Relaxed surfaces of MgCd2O3 (Cmc21)

Miller indices refer to the conventional cell with roughly a = 10.7 Å, b = 6.1 Å, c = 5.6 Å. A slab's termination, or an adsorbate's site, needn't be the most stable one. Unless it was free, the lattice is the bulk crystal's, which may come from another functional.

A (100) slab (8 Cd, 4 Mg and 12 O atoms), relaxed in RPBE:
24
Lattice="5.6431 0 0 0 6.1956 0 0 0 23.256" pbc="T T F"
O 3.445 1.982 7.283
O 0.623 4.213 7.283
Cd 5.576 2.183 7.391
Cd 2.754 4.012 7.391
O 0.83 0.854 8.934
Mg 2.841 0.986 8.897
Mg 0.02 5.209 8.897
O 3.652 5.341 8.934
O 3.426 1.98 10.577
O 0.605 4.216 10.577
Cd 0.061 2.032 10.712
Cd 2.883 4.164 10.712
Cd 2.883 1.066 12.544
Cd 0.061 5.13 12.544
O 0.605 1.118 12.679
O 3.426 5.078 12.679
O 3.652 2.244 14.322
O 0.83 3.952 14.322
Mg 0.02 2.112 14.359
Mg 2.841 4.084 14.359
Cd 2.754 0.914 15.865
Cd 5.576 5.281 15.865
O 0.623 1.115 15.973
O 3.445 5.08 15.973

A (100) slab with H added as an adsorbate (8 Cd, 1 H, 4 Mg and 12 O atoms), relaxed in RPBE with the first 14 atoms held:
25
Lattice="5.6431 0 0 0 6.1956 0 0 0 23.256" pbc="T T F"
O 3.445 1.982 6.033
O 0.623 4.213 6.033
Cd 5.576 2.183 6.141
Cd 2.754 4.012 6.141
Mg 2.841 0.986 7.647
Mg 0.02 5.209 7.647
O 0.83 0.854 7.684
O 3.652 5.341 7.684
O 3.426 1.98 9.327
O 0.605 4.216 9.327
Cd 0.061 2.032 9.462
Cd 2.883 4.164 9.462
Cd 2.883 1.066 11.294
Cd 0.061 5.13 11.294
O 0.603 1.114 11.475
O 3.433 5.082 11.469
Mg 2.81 4.037 13.027
Mg 0.006 2.093 13.138
O 3.643 2.233 13.112
O 0.817 3.934 13.117
Cd 0.088 5.291 14.662
O 0.576 1.157 14.835
Cd 2.747 1.174 14.83
O 3.404 5.047 14.755
H 3.174 4.622 15.601
